Relaxed point defects in Mg3ZnSe4 (P-43m)

Each is one defect in a periodic cell, named by the atoms that it adds and removes. Nearby atoms may have rearranged, and its site needn't be the most stable one. Unless it was free, the lattice is the bulk crystal's, which may come from another functional.

Mg in place of one Zn atom (Mg19Se24Zn5, charge +2), relaxed in r2SCAN+rVV10:
48
Lattice="-5.8575 -5.8575 5.8575 -5.8575 5.8575 5.8575 -5.8575 0 -11.715" pbc="T T T"
Se -7.329 1.407 -7.326
Se -10.369 -1.51 -7.183
Mg -8.622 -2.95 -6.03
Zn -5.853 -0.013 -5.895
Zn -11.698 0.002 -5.806
Mg -8.626 2.911 -5.709
Se -7.276 -1.456 -4.492
Se -10.241 1.439 -4.466
Se -4.457 1.411 -4.504
Mg -8.709 0.023 -2.988
Mg -3.058 -0.022 -2.979
Mg -11.616 2.96 -2.978
Mg -14.548 0.192 -2.93
Mg -5.747 2.868 -2.879
Mg -11.964 -2.611 -2.605
Se -10.145 -1.417 -1.45
Se -12.907 1.417 -1.46
Se -10.263 4.503 -1.507
Se -4.462 -1.447 -1.422
Se -7.276 1.449 -1.435
Se -15.882 -0.885 -0.864
Mg -8.809 2.977 -0.072
Mg -8.743 -2.955 0.026
Zn -11.523 0.017 0.027
Zn -5.901 -0.027 -0.039
Mg -0.621 -0.02 0.015
Se -15.864 0.847 0.849
Se -12.901 -1.469 1.425
Se -7.298 -1.395 1.439
Se -4.432 1.39 1.428
Se -10.192 1.479 1.449
Se -7.332 4.472 1.418
Se -1.666 -1.588 1.599
Mg -6.233 2.605 2.615
Mg -5.919 -2.908 2.93
Mg -14.445 -0.135 2.903
Mg -11.705 2.93 2.892
Mg -8.794 -0.013 2.974
Mg -3.088 -0.046 3.037
Se -7.538 -4.296 4.319
Se -13.149 1.451 4.384
Se -10.323 -1.376 4.459
Se -7.303 1.431 4.526
Zn -11.768 0.018 5.826
Mg -8.895 -2.849 5.898
Mg -8.947 2.852 5.891
Se -7.332 -1.406 7.317
Se -10.393 1.373 7.351

Mg in place of one Zn atom (Mg19Se24Zn5, charge -2), relaxed in r2SCAN+rVV10:
48
Lattice="-5.8575 -5.8575 5.8575 -5.8575 5.8575 5.8575 -5.8575 0 -11.715" pbc="T T T"
Se -7.39 -1.45 -10.062
Se -10.235 -1.507 -7.294
Se -7.263 1.394 -7.246
Mg -8.806 -3.03 -5.842
Zn -5.812 0.004 -5.817
Mg -8.749 2.903 -5.845
Se -10.362 -4.536 -4.508
Se -7.331 -1.442 -4.474
Se -10.312 1.392 -4.45
Se -13.131 -1.504 -4.363
Se -4.335 1.273 -4.334
Mg -11.68 -3.027 -2.931
Mg -5.891 -2.877 -2.941
Mg -8.817 -0.035 -2.936
Mg -5.806 2.828 -2.948
Mg -11.725 2.895 -2.909
Mg -2.612 -0.356 -2.611
Se -15.919 -1.452 -1.507
Se -7.37 1.452 -1.466
Se -10.301 4.427 -1.452
Se -10.284 -1.488 -1.41
Se -4.654 -1.338 -1.384
Se -13.109 1.375 -1.407
Mg -8.815 -3.031 0.04
Zn -11.688 -0.035 0.023
Mg -8.788 2.98 -0.016
Zn -5.946 0.118 0.071
Se -7.23 4.52 1.213
Se -7.338 -1.441 1.38
Se -10.269 1.451 1.448
Se -13.101 -1.47 1.459
Se -4.6 1.559 1.547
Mg -5.809 -2.905 2.81
Mg -8.782 -0.067 2.936
Mg -14.678 -0.01 2.87
Mg -3.041 0.091 2.959
Mg -6.227 3.246 3.237
Se -13.187 1.449 4.34
Se -7.357 -4.175 4.359
Se -10.328 -1.441 4.389
Se -7.254 1.2 4.467
Mg -8.491 3.245 5.486
Mg -6.193 5.549 5.531
Zn -11.65 0.118 5.765
Mg -8.891 -2.9 5.918
Zn -5.859 -0.196 5.85
Se -10.171 1.553 7.112
Mg -8.769 0.078 8.674

Mg in place of one Zn atom (Mg37Se48Zn11), relaxed in r2SCAN+rVV10:
96
Lattice="5.8575 11.715 5.8575 5.8575 5.8575 -11.715 -5.8575 11.715 -5.8575" pbc="T T T"
Se 1.427 16.14 -13.147
Zn 0.001 11.713 -11.715
Mg 2.928 14.638 -11.715
Zn 0 17.57 -11.719
Mg 2.929 20.501 -11.714
Se 4.429 10.277 -10.289
Se 1.429 13.137 -10.287
Se -1.427 16.14 -10.29
Se 4.432 16.139 -10.29
Se 1.429 18.997 -10.289
Se 4.43 22.003 -10.287
Mg 5.863 8.799 -8.768
Mg 2.928 11.708 -8.786
Mg 0 14.637 -8.789
Mg 5.857 14.638 -8.785
Mg 2.932 17.567 -8.789
Mg 0.001 20.498 -8.786
Mg 5.858 20.5 -8.788
Mg 2.927 23.424 -8.782
Mg 5.849 26.335 -8.768
Se 4.427 7.281 -7.291
Se 1.424 10.283 -7.284
Se 7.283 10.299 -7.27
Se -1.434 13.138 -7.288
Se 4.426 13.137 -7.286
Se 1.43 16.136 -7.292
Se 7.29 16.139 -7.285
Se 4.433 18.996 -7.289
Se 1.426 21.998 -7.281
Se 7.276 22.011 -7.29
Se 4.423 24.844 -7.271
Zn 0 5.856 -5.857
Mg 2.925 8.78 -5.857
Zn -0.004 11.713 -5.857
Mg 2.929 14.64 -5.856
Mg -2.911 14.656 -5.851
Zn 0.009 17.571 -5.869
Zn 5.861 17.57 -5.859
Mg 2.934 20.498 -5.86
Mg 8.769 20.513 -5.866
Mg 2.927 26.352 -5.855
Zn 5.846 11.713 -5.848
Mg 8.766 14.62 -5.848
Se 1.427 7.28 -4.428
Se -1.432 10.282 -4.43
Se 4.423 10.278 -4.427
Se 1.426 13.139 -4.429
Se 7.27 13.128 -4.418
Se -4.384 13.184 -4.384
Se 4.434 16.141 -4.432
Se 10.24 16.092 -4.382
Se -1.413 16.156 -4.432
Se 1.439 18.986 -4.444
Se 7.293 18.994 -4.43
Se 4.445 21.992 -4.44
Mg 2.928 5.85 -2.93
Mg 0 8.781 -2.929
Mg -2.912 11.716 -2.912
Mg 2.926 11.71 -2.926
Mg 0.001 14.644 -2.928
Mg 5.855 14.64 -2.923
Mg -2.927 17.566 -2.927
Mg 2.933 17.567 -2.931
Mg 8.767 17.557 -2.911
Mg 0.009 20.477 -2.948
Mg 5.86 20.494 -2.931
Mg 2.947 23.415 -2.947
Se 1.475 21.95 -1.474
Se 1.426 4.42 -1.428
Se -1.429 7.28 -1.429
Se 4.429 7.28 -1.431
Se 1.425 10.281 -1.426
Se -1.419 13.145 -1.419
Se 4.426 13.138 -1.424
Se 1.428 16.146 -1.427
Se 7.274 16.135 -1.412
Se -1.429 19.003 -1.429
Se 4.444 18.986 -1.436
Zn -0.001 5.851 -0.001
Mg 2.93 8.781 -0.001
Zn 0 11.712 0
Zn 5.856 11.712 0.004
Mg 2.928 14.643 0.001
Zn 0 17.574 0
Mg 2.947 20.477 -0.008
Mg 0 23.422 0
Se 1.428 7.279 1.428
Se 4.43 10.281 1.432
Se 1.419 13.144 1.419
Se 7.285 13.137 1.435
Se 4.425 16.154 1.418
Se 1.429 19.003 1.429
Mg 2.912 11.715 2.911
Mg 5.849 14.655 2.911
Mg 2.927 17.568 2.927
Se 4.384 13.183 4.384
